Relaxed point defects in La3PtI3 (I4132)

Each is one defect in a periodic cell, named by the atoms that it adds and removes. Nearby atoms may have rearranged, and its site needn't be the most stable one. Unless it was free, the lattice is the bulk crystal's, which may come from another functional.

One Pt vacancy (I24La24Pt7, net moment 4.4 μB), relaxed in r2SCAN+rVV10:
55
Lattice="0 0 -12.6198 0 12.6198 0 12.6198 0 0" pbc="T T T"
La 8.104 4.717 -11.279
La 4.456 1.524 -11.216
I 1.726 7.887 -11.191
I 10.939 11.032 -11.235
La 1.404 4.456 -11.096
La 11.318 1.751 -10.989
Pt 11.062 4.713 -11.042
I 7.752 8.023 -11.042
I 4.923 10.851 -11.042
I 7.887 1.429 -10.894
La 1.631 11.318 -10.869
I 4.743 4.836 -10.85
La 11.058 7.67 -10.805
La 1.524 1.404 -8.163
La 11.089 4.894 -8.197
I 4.743 7.777 -8.033
I 7.887 11.174 -8.019
I 4.836 1.77 -7.877
I 7.777 4.586 -7.876
Pt 11.051 7.887 -7.896
La 1.34 8.104 -7.903
La 11.351 10.881 -7.934
Pt 1.577 11.062 -7.907
I 1.77 4.743 -7.784
I 10.851 1.577 -7.697
La 8.154 7.884 -7.662
La 4.423 11.089 -7.726
La 10.817 7.89 -4.999
I 8.023 1.577 -4.868
La 1.815 11.058 -4.949
I 4.586 4.743 -4.843
I 1.429 1.726 -4.732
I 11.174 4.6 -4.732
Pt 7.887 7.887 -4.732
La 4.958 8.154 -4.735
La 7.62 10.817 -4.729
Pt 4.724 11.051 -4.732
I 1.577 7.752 -4.597
I 11.031 11.188 -4.622
La 4.717 1.34 -4.515
La 7.884 4.958 -4.465
I 1.577 4.923 -1.768
La 7.89 7.62 -1.803
I 11.032 1.385 -1.681
La 4.686 11.351 -1.739
Pt 4.713 1.577 -1.558
La 7.67 1.815 -1.562
Pt 7.887 4.724 -1.569
I 11.188 7.998 -1.589
I 1.385 10.939 -1.588
La 4.894 4.423 -1.531
I 4.6 7.887 -1.445
I 7.998 11.031 -1.431
La 1.751 1.631 -1.302
La 10.881 4.686 -1.268
